Relaxed structures from a DFT study of these cases:
- (tert-butylimido)tris(dimethylamido)tantalum adsorbed on a full inhibitor layer of (dimethylamino)trimethylsilane (bound by SiMe3(NMe2) → SiC5H14N* + ½ H2; 1.9 per nm²) on bare Ru(0001)
- the reaction Ta(NtBu)(NMe2)3 → C10H26N4Ta* + H* (by C-H scission; Ta(NtBu)(NMe2)3 = (tert-butylimido)tris(dimethylamido)tantalum) at a full inhibitor layer of (dimethylamino)trimethylsilane (bound by SiMe3(NMe2) → SiC5H14N* + ½ H2; 1.9 per nm²) on bare Ru(0001)
- the reaction Ta(NtBu)(NMe2)3 → Ta(NtBu)(NMe2)2* + NMe2* (Ta(NtBu)(NMe2)3 = (tert-butylimido)tris(dimethylamido)tantalum) at a full inhibitor layer of (dimethylamino)trimethylsilane (bound by SiMe3(NMe2) → SiC5H14N* + ½ H2; 1.9 per nm²) on bare Ru(0001)
- the reaction [C5H14NSi]* + Ta(NtBu)(NMe2)3 → NMe2* + [C5H14NSi]Ta(NtBu)(NMe2)2* (Ta(NtBu)(NMe2)3 = (tert-butylimido)tris(dimethylamido)tantalum) at a full inhibitor layer of (dimethylamino)trimethylsilane (bound by SiMe3(NMe2) → SiC5H14N* + ½ H2; 1.9 per nm²) on bare Ru(0001)
- (tert-butylimido)tris(dimethylamido)tantalum adsorbed on a full inhibitor layer of (dimethylamino)trimethylsilane (bound by SiMe3(NMe2) → SiC5H14N* + ½ H2; 1.9 per nm²), less one molecule per cell, on bare Ru(0001)
- the reaction Ta(NtBu)(NMe2)3 → Ta(NtBu)(NMe2)2* + NMe2* (Ta(NtBu)(NMe2)3 = (tert-butylimido)tris(dimethylamido)tantalum) at a full inhibitor layer of (dimethylamino)trimethylsilane (bound by SiMe3(NMe2) → SiC5H14N* + ½ H2; 1.9 per nm²), less one molecule per cell, on bare Ru(0001)

They can include metastable forms and reference structures, such as a clean host or a free molecule. Learned potentials proposed many of the starting structures, and made any amorphous part.

A slab (C20H55N6Ru100Si2Ta), relaxed in r2SCAN+rVV10 with the first 50 atoms held:
184
Lattice="13.485 0 0 -6.7425 11.6784 0 0 0 27.5" pbc="T T F"
Ru 0 1.557 6
Ru 2.697 1.557 6
Ru 5.394 1.557 6
Ru 8.091 1.557 6
Ru 10.788 1.557 6
Ru -1.349 3.893 6
Ru 1.348 3.893 6
Ru 4.045 3.893 6
Ru 6.742 3.893 6
Ru 9.439 3.893 6
Ru -2.697 6.229 6
Ru 0 6.229 6
Ru 2.697 6.229 6
Ru 5.394 6.229 6
Ru 8.091 6.229 6
Ru -4.046 8.564 6
Ru -1.349 8.564 6
Ru 1.348 8.564 6
Ru 4.045 8.564 6
Ru 6.742 8.564 6
Ru -5.394 10.9 6
Ru -2.697 10.9 6
Ru 0 10.9 6
Ru 2.697 10.9 6
Ru 5.394 10.9 6
Ru 1.348 0.779 8.126
Ru 4.045 0.779 8.126
Ru 6.742 0.779 8.126
Ru 9.439 0.779 8.126
Ru 12.136 0.779 8.126
Ru 0 3.114 8.126
Ru 2.697 3.114 8.126
Ru 5.394 3.114 8.126
Ru 8.091 3.114 8.126
Ru 10.788 3.114 8.126
Ru -1.349 5.45 8.126
Ru 1.348 5.45 8.126
Ru 4.045 5.45 8.126
Ru 6.742 5.45 8.126
Ru 9.439 5.45 8.126
Ru -2.697 7.786 8.126
Ru 0 7.786 8.126
Ru 2.697 7.786 8.126
Ru 5.394 7.786 8.126
Ru 8.091 7.786 8.126
Ru -4.046 10.121 8.126
Ru -1.349 10.121 8.126
Ru 1.348 10.121 8.126
Ru 4.045 10.121 8.126
Ru 6.742 10.121 8.126
Ru 0.003 1.57 10.245
Ru 2.694 1.561 10.231
Ru 5.392 1.557 10.243
Ru 8.09 1.555 10.25
Ru 10.778 1.56 10.242
Ru 1.344 3.889 10.244
Ru 4.049 3.897 10.234
Ru 6.745 3.91 10.232
Ru -0.001 6.227 10.245
Ru -4.064 8.555 10.245
Ru -1.336 8.563 10.247
Ru -5.39 10.904 10.249
Ru -0.001 10.885 10.249
Ru 2.694 10.891 10.246
Ru -1.336 3.887 10.256
Ru 9.437 3.904 10.257
Ru -2.703 6.222 10.251
Ru 2.694 6.233 10.257
Ru 5.411 6.236 10.266
Ru 8.073 6.233 10.281
Ru 6.747 8.539 10.283
Ru 1.349 8.571 10.262
Ru 4.053 8.561 10.257
Ru -2.695 10.884 10.251
Ru 5.382 10.897 10.253
Ru 1.303 0.762 12.333
Ru 4.01 0.79 12.278
Ru 6.731 0.802 12.254
Ru 9.456 0.808 12.278
Ru 12.133 0.773 12.301
Ru 2.723 3.109 12.268
Ru 5.369 3.078 12.252
Ru 8.12 3.108 12.286
Ru 10.761 3.132 12.287
Ru -1.363 5.449 12.279
Ru 9.465 5.406 12.3
Ru 1.349 5.475 12.288
Ru 4.01 5.463 12.287
Ru -2.672 7.774 12.283
Ru 0.021 7.762 12.303
Ru 2.721 7.764 12.292
Ru 5.396 7.783 12.342
Ru -4.053 10.146 12.273
Ru 4.058 10.086 12.288
Ru 6.725 10.124 12.292
Ru -1.36 10.166 12.342
Ru 0.039 3.157 12.395
Ru 1.362 10.157 12.385
Ru 6.679 5.364 12.538
Ru 8.131 7.795 12.496
C 0.017 0.352 14.058
H 12.396 0.702 14.175
H -2.644 8.366 14.218
C -1.482 10.671 14.436
H 9.301 0.562 14.526
H 6.713 11.017 14.488
H 5.342 0.079 14.622
N 6.294 4.692 14.613
H -3.102 6.646 14.575
H -0.199 7.43 14.59
N 8.76 8.01 14.598
H -4.476 10.131 14.592
N 1.434 10.441 14.646
H 7.544 0.79 14.731
H 6.272 2.579 14.704
N 0.245 3.194 14.721
H 7.9 3.298 14.658
H 4.38 3.795 14.702
H 3.505 10.125 14.739
H 2.218 3.968 14.823
H -1.322 4.581 14.824
H 0.936 5.191 14.779
H 4.373 5.58 14.752
C -3.328 7.686 14.808
H 2.531 8.654 14.843
H 3.193 1.733 14.879
H 9.744 4.623 14.93
H -2.445 10.389 14.871
C 8.393 0.17 15.023
H 11.641 2.899 14.961
C 6.883 3.427 15.053
C 4.905 4.681 15.086
Ta 7.375 6.47 15.118
C 1.217 4.206 15.179
C -4.98 9.324 15.167
H 7.44 9.516 15.157
C 2.584 9.695 15.157
Si 0.721 1.539 15.304
C -1.064 3.607 15.254
Si -0.125 9.867 15.377
C -0.082 8.004 15.524
C 2.541 1.437 15.705
H 5.212 9.618 15.761
H 2.777 0.395 15.944
H 3.664 7.365 15.925
H -3.035 7.876 15.852
C 9.665 4.707 16.023
H 0.854 7.678 15.986
H 8.556 0.267 16.106
H 6.937 3.389 16.152
H 4.879 4.654 16.184
H -0.893 7.69 16.188
H -4.616 9.375 16.206
H -1.038 3.696 16.349
H 1.225 4.276 16.279
N 6.278 7.281 16.264
H 2.642 9.758 16.252
H 9.551 3.685 16.421
H -2.87 5.103 16.406
N 8.569 5.555 16.427
H 2.775 2.039 16.589
C 5.388 9.452 16.824
H 12.276 1.167 16.887
C -0.124 1.27 16.965
C 3.957 7.364 16.974
C 5.362 7.954 17.142
H 6.37 9.855 17.074
C -0.148 10.461 17.17
H 3.945 6.332 17.328
H -0.255 11.545 17.251
H 0.263 0.348 17.406
H 4.641 9.998 17.405
H 3.224 7.931 17.554
H 0.092 2.077 17.672
H -1.018 10.015 17.661
H 0.733 10.16 17.744
C 8.515 5.607 17.874
H 7.709 6.252 18.2
H 8.363 4.602 18.297
H 9.463 5.984 18.286
C 5.777 7.778 18.611
H 6.783 8.166 18.778
H 5.75 6.726 18.899
H 5.087 8.326 19.257

A slab (C20H55N6Ru100Si2Ta), relaxed in r2SCAN+rVV10 with the first 50 atoms held:
184
Lattice="13.485 0 0 -6.7425 11.6784 0 0 0 27.5" pbc="T T F"
Ru 0 1.557 6
Ru 2.697 1.557 6
Ru 5.394 1.557 6
Ru 8.091 1.557 6
Ru 10.788 1.557 6
Ru -1.349 3.893 6
Ru 1.348 3.893 6
Ru 4.045 3.893 6
Ru 6.742 3.893 6
Ru 9.439 3.893 6
Ru -2.697 6.229 6
Ru 0 6.229 6
Ru 2.697 6.229 6
Ru 5.394 6.229 6
Ru 8.091 6.229 6
Ru -4.046 8.564 6
Ru -1.349 8.564 6
Ru 1.348 8.564 6
Ru 4.045 8.564 6
Ru 6.742 8.564 6
Ru -5.394 10.9 6
Ru -2.697 10.9 6
Ru 0 10.9 6
Ru 2.697 10.9 6
Ru 5.394 10.9 6
Ru 1.348 0.779 8.126
Ru 4.045 0.779 8.126
Ru 6.742 0.779 8.126
Ru 9.439 0.779 8.126
Ru 12.136 0.779 8.126
Ru 0 3.114 8.126
Ru 2.697 3.114 8.126
Ru 5.394 3.114 8.126
Ru 8.091 3.114 8.126
Ru 10.788 3.114 8.126
Ru -1.349 5.45 8.126
Ru 1.348 5.45 8.126
Ru 4.045 5.45 8.126
Ru 6.742 5.45 8.126
Ru 9.439 5.45 8.126
Ru -2.697 7.786 8.126
Ru 0 7.786 8.126
Ru 2.697 7.786 8.126
Ru 5.394 7.786 8.126
Ru 8.091 7.786 8.126
Ru -4.046 10.121 8.126
Ru -1.349 10.121 8.126
Ru 1.348 10.121 8.126
Ru 4.045 10.121 8.126
Ru 6.742 10.121 8.126
Ru 0.004 1.568 10.248
Ru 2.691 1.563 10.232
Ru 5.395 1.562 10.242
Ru 8.098 1.557 10.245
Ru 10.78 1.559 10.245
Ru 1.347 3.889 10.247
Ru 4.044 3.889 10.243
Ru 6.746 3.911 10.242
Ru -2.706 6.22 10.246
Ru -0.003 6.228 10.243
Ru -4.061 8.561 10.249
Ru -1.335 8.563 10.232
Ru 0.003 10.881 10.247
Ru 5.383 10.899 10.244
Ru -1.338 3.885 10.253
Ru 9.432 3.903 10.265
Ru 2.684 6.233 10.255
Ru 5.405 6.239 10.26
Ru 8.075 6.236 10.278
Ru 6.748 8.535 10.282
Ru 1.345 8.571 10.265
Ru 4.052 8.565 10.251
Ru -5.381 10.904 10.251
Ru -2.696 10.878 10.259
Ru 2.69 10.895 10.251
Ru 1.301 0.77 12.338
Ru 4.016 0.773 12.286
Ru 6.722 0.787 12.275
Ru 9.446 0.813 12.287
Ru 12.132 0.761 12.295
Ru 2.7 3.09 12.272
Ru 5.372 3.093 12.26
Ru 8.125 3.104 12.294
Ru 10.756 3.13 12.29
Ru 3.999 5.441 12.29
Ru 9.449 5.4 12.297
Ru -1.356 5.456 12.274
Ru 1.319 5.485 12.285
Ru -2.65 7.785 12.28
Ru 0.007 7.764 12.293
Ru 2.705 7.787 12.284
Ru 5.4 7.813 12.329
Ru -4.046 10.126 12.293
Ru 4.058 10.083 12.28
Ru 6.735 10.119 12.292
Ru 0.023 3.153 12.4
Ru 1.388 10.11 12.402
Ru -1.329 10.174 12.351
Ru 6.652 5.398 12.525
Ru 8.142 7.801 12.493
C -1.133 11.504 14.047
C 0.027 0.33 14.055
H 6.317 0.763 14.092
H 12.391 0.627 14.169
H 3.866 4.749 14.166
H -2.546 8.006 14.264
H -3.272 6.343 14.449
H 4.677 0.258 14.47
H 6.761 10.98 14.46
H 5.45 2.932 14.553
N 5.958 4.998 14.573
N 8.82 7.935 14.591
H -3.999 9.957 14.628
H 8.846 0.603 14.714
N 0.113 3.172 14.747
H 4.401 6.431 14.67
N 1.462 10.254 14.735
H 3.407 11.076 14.681
H -1.55 4.45 14.833
C 4.571 5.364 14.813
C -3.341 7.383 14.782
H 2.94 8.759 14.83
H 3.118 1.972 14.896
H 11.523 2.733 14.916
H 7.167 3.287 14.873
H 2.022 4.066 14.921
H 0.666 5.205 14.864
H 9.396 4.348 14.966
H 1.294 8.161 15.031
C 6.151 3.636 15.061
Ta 7.331 6.526 15.14
C 2.427 11.309 15.11
C -1.238 3.485 15.248
C -4.683 9.268 15.177
H 7.797 9.669 15.15
Si 0.678 1.542 15.309
C 1.001 4.235 15.258
C 1.967 8.98 15.285
H 4.83 9.399 15.425
Si -0.192 10.623 15.382
H -0.868 8.217 15.483
C 2.504 1.554 15.698
H 2.823 0.517 15.845
H 4.26 5.094 15.833
H -3.039 7.423 15.838
H 5.931 3.576 16.139
C 9.29 4.409 16.056
C -0.904 9.083 16.143
H -4.341 9.232 16.223
H 2.532 11.389 16.201
H -1.249 3.547 16.344
N 6.368 7.506 16.269
H 6.074 10.256 16.331
H 8.992 3.409 16.411
H 0.979 4.276 16.359
H 2.093 9.042 16.375
H -1.945 9.271 16.412
C 5.198 9.615 16.43
H 7.132 1.116 16.518
H 10.272 4.633 16.492
N 8.322 5.411 16.453
H 2.694 2.099 16.629
H 3.695 7.324 16.72
C 6.717 0.151 16.819
H 12.286 1.067 16.936
C -0.121 1.23 16.989
H 4.441 10.169 16.99
C 5.58 8.321 17.149
H -0.362 8.846 17.062
H 5.715 0.338 17.219
H 0.326 0.337 17.436
C 4.324 7.552 17.58
H 0.584 11.437 17.638
H 0.066 2.059 17.679
C 8.176 5.406 17.896
H 4.61 6.61 18.055
H 7.353 9.121 18.111
H 7.863 4.413 18.25
H 7.436 6.138 18.201
H 3.739 8.139 18.292
H 9.132 5.635 18.389
C 6.393 8.689 18.401
H 6.581 7.816 19.028
H 5.848 9.424 18.999

A slab (C10H28N2Ru100Si2), relaxed in r2SCAN+rVV10 with the first 50 atoms held:
142
Lattice="13.485 0 0 -6.7425 11.6784 0 0 0 25" pbc="T T F"
Ru 0 1.557 6
Ru 2.697 1.557 6
Ru 5.394 1.557 6
Ru 8.091 1.557 6
Ru 10.788 1.557 6
Ru -1.349 3.893 6
Ru 1.348 3.893 6
Ru 4.045 3.893 6
Ru 6.742 3.893 6
Ru 9.439 3.893 6
Ru -2.697 6.229 6
Ru 0 6.229 6
Ru 2.697 6.229 6
Ru 5.394 6.229 6
Ru 8.091 6.229 6
Ru -4.046 8.564 6
Ru -1.349 8.564 6
Ru 1.348 8.564 6
Ru 4.045 8.564 6
Ru 6.742 8.564 6
Ru -5.394 10.9 6
Ru -2.697 10.9 6
Ru 0 10.9 6
Ru 2.697 10.9 6
Ru 5.394 10.9 6
Ru 1.348 0.779 8.126
Ru 4.045 0.779 8.126
Ru 6.742 0.779 8.126
Ru 9.439 0.779 8.126
Ru 12.136 0.779 8.126
Ru 0 3.114 8.126
Ru 2.697 3.114 8.126
Ru 5.394 3.114 8.126
Ru 8.091 3.114 8.126
Ru 10.788 3.114 8.126
Ru -1.349 5.45 8.126
Ru 1.348 5.45 8.126
Ru 4.045 5.45 8.126
Ru 6.742 5.45 8.126
Ru 9.439 5.45 8.126
Ru -2.697 7.786 8.126
Ru 0 7.786 8.126
Ru 2.697 7.786 8.126
Ru 5.394 7.786 8.126
Ru 8.091 7.786 8.126
Ru -4.046 10.121 8.126
Ru -1.349 10.121 8.126
Ru 1.348 10.121 8.126
Ru 4.045 10.121 8.126
Ru 6.742 10.121 8.126
Ru 2.695 1.565 10.24
Ru 5.396 1.568 10.245
Ru 8.095 1.559 10.245
Ru 6.741 3.893 10.247
Ru -0.002 6.227 10.249
Ru -1.346 8.559 10.225
Ru 4.046 8.566 10.249
Ru -2.698 10.888 10.249
Ru 0.008 10.888 10.249
Ru 5.386 10.891 10.245
Ru 0.006 1.568 10.252
Ru 10.776 1.562 10.252
Ru -1.341 3.887 10.259
Ru 1.347 3.887 10.263
Ru 4.045 3.894 10.256
Ru 9.438 3.897 10.261
Ru -2.699 6.226 10.253
Ru 2.696 6.228 10.257
Ru 5.393 6.231 10.251
Ru 8.092 6.23 10.251
Ru -4.049 8.565 10.25
Ru 1.341 8.571 10.26
Ru 6.741 8.558 10.259
Ru -5.385 10.908 10.257
Ru 2.688 10.896 10.257
Ru 12.124 0.747 12.294
Ru 1.3 0.761 12.336
Ru 4.039 0.767 12.3
Ru 6.722 0.797 12.299
Ru 9.442 0.803 12.295
Ru 2.722 3.12 12.295
Ru 8.099 3.126 12.303
Ru 10.75 3.125 12.298
Ru 5.382 3.154 12.301
Ru 4.046 5.449 12.306
Ru 6.743 5.442 12.305
Ru -1.36 5.48 12.291
Ru 1.355 5.47 12.295
Ru 9.44 5.457 12.304
Ru -2.704 7.785 12.299
Ru -0.019 7.761 12.289
Ru 2.711 7.767 12.295
Ru 5.388 7.778 12.308
Ru 8.098 7.781 12.304
Ru -4.043 10.08 12.302
Ru 4.042 10.093 12.288
Ru 6.76 10.112 12.32
Ru -1.354 10.167 12.331
Ru 0.01 3.146 12.407
Ru 1.374 10.094 12.411
C 0.047 0.227 14.033
C -1.178 11.516 14.024
H 12.394 0.452 14.153
H 6.339 0.693 14.17
H 4.647 0.29 14.462
H 6.864 10.881 14.47
N 0 3.11 14.725
N 1.315 10.09 14.729
H 11.424 2.581 14.84
H -1.73 4.32 14.812
H -1.095 7.944 14.848
H 3.215 10.998 14.85
H 8.606 0.465 14.882
H 3.051 2.028 14.934
H 1.873 4.098 14.948
H 0.457 5.161 14.912
H 1.256 7.973 14.917
H 2.878 8.683 14.946
C -1.381 3.359 15.202
C 2.202 11.164 15.234
Si 0.617 1.489 15.289
C 0.839 4.2 15.278
C 1.842 8.819 15.279
Si -0.413 10.339 15.263
C -1.265 8.717 15.603
H -2.345 8.896 15.619
C 2.432 1.555 15.701
H 2.776 0.521 15.807
H -1.422 3.389 16.298
H 2.237 11.167 16.33
H 0.801 4.206 16.377
H 1.829 8.831 16.379
H -0.969 8.331 16.584
H 2.594 2.063 16.656
H 6.754 0.57 16.844
H 12.173 0.923 16.801
C -0.237 1.08 16.913
C -0.382 11.233 16.916
H 0.192 0.15 17.297
H -1.412 11.305 17.279
H -0.083 1.848 17.676
H 0.19 10.694 17.676

A slab (C10H28N2Ru100Si2), relaxed in r2SCAN+rVV10 with the first 50 atoms held:
142
Lattice="13.485 0 0 -6.7425 11.6784 0 0 0 25" pbc="T T F"
Ru 0 1.557 6
Ru 2.697 1.557 6
Ru 5.394 1.557 6
Ru 8.091 1.557 6
Ru 10.788 1.557 6
Ru -1.349 3.893 6
Ru 1.348 3.893 6
Ru 4.045 3.893 6
Ru 6.742 3.893 6
Ru 9.439 3.893 6
Ru -2.697 6.229 6
Ru 0 6.229 6
Ru 2.697 6.229 6
Ru 5.394 6.229 6
Ru 8.091 6.229 6
Ru -4.046 8.564 6
Ru -1.349 8.564 6
Ru 1.348 8.564 6
Ru 4.045 8.564 6
Ru 6.742 8.564 6
Ru -5.394 10.9 6
Ru -2.697 10.9 6
Ru 0 10.9 6
Ru 2.697 10.9 6
Ru 5.394 10.9 6
Ru 1.348 0.779 8.126
Ru 4.045 0.779 8.126
Ru 6.742 0.779 8.126
Ru 9.439 0.779 8.126
Ru 12.136 0.779 8.126
Ru 0 3.114 8.126
Ru 2.697 3.114 8.126
Ru 5.394 3.114 8.126
Ru 8.091 3.114 8.126
Ru 10.788 3.114 8.126
Ru -1.349 5.45 8.126
Ru 1.348 5.45 8.126
Ru 4.045 5.45 8.126
Ru 6.742 5.45 8.126
Ru 9.439 5.45 8.126
Ru -2.697 7.786 8.126
Ru 0 7.786 8.126
Ru 2.697 7.786 8.126
Ru 5.394 7.786 8.126
Ru 8.091 7.786 8.126
Ru -4.046 10.121 8.126
Ru -1.349 10.121 8.126
Ru 1.348 10.121 8.126
Ru 4.045 10.121 8.126
Ru 6.742 10.121 8.126
Ru 2.695 1.565 10.24
Ru 5.396 1.568 10.246
Ru 8.095 1.559 10.245
Ru 6.741 3.894 10.247
Ru -0.002 6.226 10.249
Ru -1.346 8.559 10.226
Ru 4.046 8.566 10.248
Ru -2.698 10.888 10.25
Ru 0.007 10.888 10.249
Ru 5.385 10.891 10.246
Ru 0.006 1.569 10.252
Ru 10.776 1.561 10.252
Ru -1.341 3.888 10.259
Ru 1.348 3.887 10.263
Ru 4.045 3.894 10.256
Ru 9.437 3.897 10.261
Ru -2.699 6.227 10.252
Ru 2.696 6.228 10.257
Ru 5.394 6.231 10.251
Ru 8.092 6.231 10.251
Ru -4.049 8.565 10.251
Ru 1.341 8.571 10.26
Ru 6.741 8.557 10.259
Ru -5.385 10.908 10.257
Ru 2.688 10.895 10.257
Ru 12.126 0.748 12.294
Ru 1.299 0.762 12.335
Ru 4.039 0.767 12.3
Ru 6.72 0.799 12.299
Ru 9.441 0.802 12.295
Ru 2.722 3.121 12.295
Ru 8.098 3.126 12.303
Ru 10.749 3.124 12.298
Ru 5.382 3.154 12.301
Ru 4.047 5.449 12.306
Ru 6.743 5.442 12.305
Ru -1.361 5.481 12.291
Ru 1.355 5.47 12.295
Ru 9.44 5.457 12.304
Ru -2.704 7.786 12.298
Ru -0.02 7.762 12.289
Ru 2.711 7.767 12.294
Ru 5.388 7.778 12.307
Ru 8.098 7.782 12.305
Ru -4.045 10.08 12.302
Ru 4.043 10.093 12.287
Ru 6.76 10.111 12.319
Ru -1.354 10.166 12.331
Ru 0.01 3.146 12.407
Ru 1.374 10.094 12.412
C 0.051 0.231 14.036
C -1.179 11.516 14.023
H 12.399 0.452 14.156
H 6.336 0.695 14.167
H 4.646 0.289 14.461
H 6.872 10.885 14.473
N -0.007 3.112 14.725
N 1.319 10.1 14.729
H 11.421 2.566 14.833
H -1.748 4.308 14.81
H -1.089 7.946 14.847
H 3.213 11.022 14.837
H 8.596 0.48 14.87
H 3.05 2.06 14.93
H 0.433 5.166 14.921
H 1.271 7.984 14.933
H 2.888 8.701 14.945
H 1.857 4.114 14.952
C -1.392 3.349 15.199
C 2.2 11.183 15.224
Si 0.621 1.496 15.289
C 0.822 4.206 15.281
C 1.854 8.835 15.284
Si -0.41 10.342 15.262
C -1.252 8.716 15.607
H -2.332 8.89 15.637
C 2.438 1.575 15.694
H 2.792 0.543 15.789
H -1.437 3.376 16.295
H 2.239 11.19 16.321
H 0.784 4.207 16.381
H 1.849 8.857 16.384
H -0.943 8.327 16.583
H 2.597 2.077 16.653
H 6.747 0.578 16.837
H 12.192 0.916 16.815
C -0.22 1.085 16.919
C -0.378 11.238 16.914
H 0.223 0.162 17.305
H -1.406 11.301 17.286
H -0.068 1.858 17.677
H 0.206 10.707 17.671

A slab (C20H55N6Ru100Si2Ta), relaxed in r2SCAN+rVV10 with the first 50 atoms held:
184
Lattice="13.485 0 0 -6.7425 11.6784 0 0 0 27.5" pbc="T T F"
Ru 0 1.557 6
Ru 2.697 1.557 6
Ru 5.394 1.557 6
Ru 8.091 1.557 6
Ru 10.788 1.557 6
Ru -1.349 3.893 6
Ru 1.348 3.893 6
Ru 4.045 3.893 6
Ru 6.742 3.893 6
Ru 9.439 3.893 6
Ru -2.697 6.229 6
Ru 0 6.229 6
Ru 2.697 6.229 6
Ru 5.394 6.229 6
Ru 8.091 6.229 6
Ru -4.046 8.564 6
Ru -1.349 8.564 6
Ru 1.348 8.564 6
Ru 4.045 8.564 6
Ru 6.742 8.564 6
Ru -5.394 10.9 6
Ru -2.697 10.9 6
Ru 0 10.9 6
Ru 2.697 10.9 6
Ru 5.394 10.9 6
Ru 1.348 0.779 8.126
Ru 4.045 0.779 8.126
Ru 6.742 0.779 8.126
Ru 9.439 0.779 8.126
Ru 12.136 0.779 8.126
Ru 0 3.114 8.126
Ru 2.697 3.114 8.126
Ru 5.394 3.114 8.126
Ru 8.091 3.114 8.126
Ru 10.788 3.114 8.126
Ru -1.349 5.45 8.126
Ru 1.348 5.45 8.126
Ru 4.045 5.45 8.126
Ru 6.742 5.45 8.126
Ru 9.439 5.45 8.126
Ru -2.697 7.786 8.126
Ru 0 7.786 8.126
Ru 2.697 7.786 8.126
Ru 5.394 7.786 8.126
Ru 8.091 7.786 8.126
Ru -4.046 10.121 8.126
Ru -1.349 10.121 8.126
Ru 1.348 10.121 8.126
Ru 4.045 10.121 8.126
Ru 6.742 10.121 8.126
Ru 0.002 1.571 10.242
Ru 2.697 1.561 10.233
Ru 5.387 1.556 10.235
Ru 8.086 1.552 10.249
Ru 10.778 1.561 10.236
Ru 1.345 3.889 10.249
Ru 4.051 3.889 10.235
Ru 6.737 3.9 10.215
Ru -0.002 6.226 10.245
Ru -4.058 8.56 10.242
Ru -1.337 8.561 10.244
Ru -5.389 10.902 10.247
Ru 2.698 10.889 10.245
Ru -1.334 3.888 10.254
Ru 9.432 3.908 10.262
Ru -2.705 6.223 10.252
Ru 2.691 6.237 10.254
Ru 5.415 6.234 10.262
Ru 8.07 6.233 10.288
Ru 6.747 8.54 10.287
Ru 1.348 8.573 10.261
Ru 4.053 8.562 10.256
Ru -2.693 10.888 10.253
Ru 0.003 10.882 10.252
Ru 5.384 10.895 10.25
Ru 1.303 0.762 12.33
Ru 4.012 0.795 12.277
Ru 6.737 0.792 12.25
Ru 9.458 0.804 12.275
Ru 12.128 0.774 12.292
Ru 2.712 3.102 12.27
Ru 5.392 3.142 12.322
Ru 8.138 3.104 12.278
Ru 10.768 3.13 12.28
Ru 9.471 5.414 12.306
Ru -1.366 5.451 12.282
Ru 1.349 5.476 12.287
Ru 4.003 5.473 12.276
Ru -2.672 7.776 12.282
Ru 0.016 7.76 12.299
Ru 2.717 7.765 12.291
Ru 5.403 7.774 12.347
Ru 4.06 10.083 12.286
Ru 6.73 10.13 12.295
Ru -4.041 10.153 12.274
Ru -1.363 10.163 12.338
Ru 0.042 3.151 12.396
Ru 1.361 10.159 12.381
Ru 8.132 7.812 12.497
Ru 6.695 5.373 12.593
C -0.003 0.3 14.029
H 12.371 0.647 14.153
N 5.938 4.02 14.164
H -2.677 8.353 14.334
C -1.484 10.697 14.42
H 6.688 10.956 14.445
H 9.389 0.464 14.532
H 7.712 2.868 14.465
H 5.355 0.106 14.593
H 4.166 5.141 14.558
H -0.275 7.441 14.615
N 1.441 10.4 14.642
N 0.229 3.138 14.73
H 9.72 4.474 14.724
H -3.149 6.647 14.65
N 8.723 8.03 14.658
H 3.493 9.981 14.725
H -4.534 10.141 14.718
H 7.646 0.761 14.764
H 2.208 3.883 14.805
H -1.306 4.558 14.846
H 0.946 5.124 14.813
H 2.443 8.56 14.799
H 3.152 1.584 14.915
Ta 7.39 6.476 14.911
C -3.368 7.683 14.906
H -2.453 10.434 14.859
C 8.471 0.108 15.038
H 11.622 2.884 14.963
C 6.754 3.096 14.96
C 4.811 4.384 15.028
H 6.201 2.16 15.104
C 2.551 9.59 15.135
C 1.221 4.129 15.19
Si 0.676 1.47 15.304
H 4.213 3.494 15.25
C -1.071 3.573 15.265
C -5.032 9.324 15.269
H 7.385 9.503 15.269
Si -0.139 9.881 15.372
C -0.139 8.019 15.542
H 3.621 7.186 15.595
C 2.485 1.344 15.747
C 9.547 4.48 15.808
H 5.155 9.526 15.825
H 6.989 3.522 15.942
H 2.695 0.313 16.046
H 5.179 4.811 15.968
H 0.792 7.678 16.003
H -3.117 7.841 15.965
H 8.651 0.186 16.12
H 9.368 3.434 16.111
N 6.195 7.135 16.075
N 8.443 5.331 16.177
H -0.952 7.733 16.215
H 2.611 9.626 16.23
H 1.256 4.176 16.291
H 10.463 4.812 16.313
H -4.67 9.334 16.308
H -1.046 3.649 16.361
H 2.72 1.985 16.603
C 3.83 7.12 16.663
H 12.176 1.12 16.815
C -0.223 1.163 16.929
C 5.269 9.214 16.864
H 3.782 6.069 16.951
C 5.222 7.685 16.977
H 3.057 7.652 17.224
H 6.239 9.565 17.221
C -0.157 10.506 17.154
H -0.219 11.594 17.215
H 0.103 0.196 17.322
H 4.494 9.688 17.472
C 8.265 5.246 17.615
H -1.051 10.105 17.642
H 0.011 1.915 17.687
H 0.705 10.178 17.744
H 7.96 4.229 17.916
H 7.519 5.951 17.953
H 9.213 5.453 18.132
C 5.545 7.325 18.437
H 5.513 6.245 18.59
H 6.529 7.697 18.724
H 4.804 7.781 19.099
